Relaxed point defects in Ir2Si (P4/nmm)

Each is one defect in a periodic cell, named by the atoms that it adds and removes. Nearby atoms may have rearranged, and its site needn't be the most stable one. Unless it was free, the lattice is the bulk crystal's, which may come from another functional.

One Ir vacancy (Ir31Si16), relaxed in r2SCAN:
47
Lattice="0 7.6165 -5.9201 7.6165 0 -5.9201 0 -7.6165 -5.9201" pbc="T T T"
Si 6.755 -0.912 -16.35
Ir 6.795 -1.098 -14.045
Ir 6.795 3.002 -14.045
Si 4.289 0.952 -13.512
Si 4.72 -2.765 -13.25
Ir 6.589 0.952 -12.283
Ir 4.761 -4.759 -11.84
Ir 6.664 -2.856 -11.84
Ir 1.089 -0.815 -11.84
Ir 4.624 -0.815 -11.84
Ir 4.624 2.72 -11.84
Ir 6.664 4.76 -11.84
Ir 2.856 -2.781 -11.398
Si 6.755 -4.8 -10.43
Si 6.574 -0.912 -10.43
Si 6.574 2.816 -10.43
Si 2.856 -0.481 -10.168
Si 2.856 2.385 -10.168
Ir 5.403 -6.664 -9.709
Ir 0.727 0.952 -9.709
Ir 4.986 0.952 -9.709
Ir 0.806 -2.987 -9.636
Ir 4.906 -2.987 -9.636
Ir 4.906 4.891 -9.636
Ir 2.856 -4.535 -8.052
Ir 2.856 -1.595 -8.051
Ir 6.534 -1.098 -8.124
Ir 6.534 3.002 -8.124
Ir 2.856 3.499 -8.051
Ir 2.856 6.439 -8.052
Si 1.423 -6.664 -7.592
Si 1.084 0.952 -7.456
Si 4.628 0.952 -7.456
Si 0.992 -2.947 -7.33
Si 4.72 -2.947 -7.33
Si 0.992 4.851 -7.33
Ir 6.739 0.952 -6.363
Ir 1.089 -4.897 -5.92
Ir 0.951 -0.953 -5.92
Ir 4.761 -0.953 -5.92
Ir 2.856 0.952 -5.92
Ir 0.951 2.857 -5.92
Ir 2.856 -2.931 -5.478
Si 2.856 -0.82 -4.384
Si 2.856 2.724 -4.384
Ir 0.309 0.952 -3.789
Ir 0.806 -2.726 -3.716
